Relaxed structures: Cs2RbAlF6

In Cs2RbAlF6, every Al atom was replaced by Sc, Ga or In. Each began in the structure of Cs2RbAlF6, and the atoms and the lattice relaxed within its symmetry.

Cs2RbAlF6 (Fm-3m), relaxed in r2SCAN (our DFT code):
{"group": "Fm-3m", "cell": {"a": 9.032}, "sites": [["Al", "4b", 0, 0, 0.5], ["Cs", "8c", 0.25, 0.25, 0.25], ["F", "24e", 0, 0, 0.2983], ["Rb", "4a", 0, 0, 0]]}

Cs2RbAlF6 (Fm-3m), relaxed in TM (VASP):
{"group": "Fm-3m", "cell": {"a": 8.965}, "sites": [["Al", "4b", 0, 0, 0.5], ["Cs", "8c", 0.25, 0.25, 0.25], ["F", "24e", 0, 0, 0.2965], ["Rb", "4a", 0, 0, 0]]}

Cs2RbAlF6 (Fm-3m), relaxed in vdW-DF-cx (SIESTA):
{"group": "Fm-3m", "cell": {"a": 9.002}, "sites": [["Al", "4b", 0, 0, 0.5], ["Cs", "8c", 0.25, 0.25, 0.25], ["F", "24e", 0, 0, 0.294], ["Rb", "4a", 0, 0, 0]]}

Cs2RbScF6 (Fm-3m), relaxed in r2SCAN (our DFT code):
{"group": "Fm-3m", "cell": {"a": 9.372}, "sites": [["Cs", "8c", 0.25, 0.25, 0.25], ["F", "24e", 0, 0, 0.2847], ["Rb", "4a", 0, 0, 0], ["Sc", "4b", 0, 0, 0.5]]}

Cs2RbScF6 (Fm-3m), relaxed in TM (VASP):
{"group": "Fm-3m", "cell": {"a": 9.317}, "sites": [["Cs", "8c", 0.25, 0.25, 0.25], ["F", "24e", 0, 0, 0.2824], ["Rb", "4a", 0, 0, 0], ["Sc", "4b", 0, 0, 0.5]]}

Cs2RbScF6 (Fm-3m), relaxed in vdW-DF-cx (SIESTA):
{"group": "Fm-3m", "cell": {"a": 9.295}, "sites": [["Cs", "8c", 0.25, 0.25, 0.25], ["F", "24e", 0, 0, 0.2828], ["Rb", "4a", 0, 0, 0], ["Sc", "4b", 0, 0, 0.5]]}

Cs2RbGaF6 (Fm-3m), relaxed in TM (VASP):
{"group": "Fm-3m", "cell": {"a": 9.112}, "sites": [["Cs", "8c", 0.25, 0.25, 0.25], ["F", "24e", 0, 0, 0.2894], ["Ga", "4b", 0, 0, 0.5], ["Rb", "4a", 0, 0, 0]]}

Cs2RbGaF6 (Fm-3m), relaxed in vdW-DF-cx (SIESTA):
{"group": "Fm-3m", "cell": {"a": 9.128}, "sites": [["Cs", "8c", 0.25, 0.25, 0.25], ["F", "24e", 0, 0, 0.2882], ["Ga", "4b", 0, 0, 0.5], ["Rb", "4a", 0, 0, 0]]}

Cs2RbInF6 (Fm-3m), unstable to distortion according to a learned potential, relaxed in r2SCAN (our DFT code):
{"group": "Fm-3m", "cell": {"a": 9.463}, "sites": [["Cs", "8c", 0.25, 0.25, 0.25], ["F", "24e", 0, 0, 0.2804], ["In", "4b", 0, 0, 0.5], ["Rb", "4a", 0, 0, 0]]}

Cs2RbInF6 (Fm-3m), unstable to distortion according to a learned potential, relaxed in TM (VASP):
{"group": "Fm-3m", "cell": {"a": 9.414}, "sites": [["Cs", "8c", 0.25, 0.25, 0.25], ["F", "24e", 0, 0, 0.2779], ["In", "4b", 0, 0, 0.5], ["Rb", "4a", 0, 0, 0]]}

Cs2RbInF6 (Fm-3m), unstable to distortion according to a learned potential, relaxed in vdW-DF-cx (SIESTA):
{"group": "Fm-3m", "cell": {"a": 9.425}, "sites": [["Cs", "8c", 0.25, 0.25, 0.25], ["F", "24e", 0, 0, 0.2771], ["In", "4b", 0, 0, 0.5], ["Rb", "4a", 0, 0, 0]]}

Cs2RbScF6 (Fm-3m), held on the lattice of Cs2RbAlF6, relaxed in r2SCAN (our DFT code):
{"group": "Fm-3m", "cell": {"a": 9.032}, "sites": [["Cs", "8c", 0.25, 0.25, 0.25], ["F", "24e", 0, 0, 0.2802], ["Rb", "4a", 0, 0, 0], ["Sc", "4b", 0, 0, 0.5]]}

Cs2RbScF6 (Fm-3m), held on the lattice of Cs2RbAlF6, relaxed in PBEsol (our DFT code):
{"group": "Fm-3m", "cell": {"a": 9.0}, "sites": [["Cs", "8c", 0.25, 0.25, 0.25], ["F", "24e", 0, 0, 0.2797], ["Rb", "4a", 0, 0, 0], ["Sc", "4b", 0, 0, 0.5]]}

Cs2RbScF6 (Fm-3m), held on the lattice of Cs2RbAlF6, relaxed in TM (VASP):
{"group": "Fm-3m", "cell": {"a": 8.965}, "sites": [["Cs", "8c", 0.25, 0.25, 0.25], ["F", "24e", 0, 0, 0.2781], ["Rb", "4a", 0, 0, 0], ["Sc", "4b", 0, 0, 0.5]]}

Cs2RbScF6 (Fm-3m), held on the lattice of Cs2RbAlF6, relaxed in vdW-DF-cx (SIESTA):
{"group": "Fm-3m", "cell": {"a": 9.002}, "sites": [["Cs", "8c", 0.25, 0.25, 0.25], ["F", "24e", 0, 0, 0.2791], ["Rb", "4a", 0, 0, 0], ["Sc", "4b", 0, 0, 0.5]]}
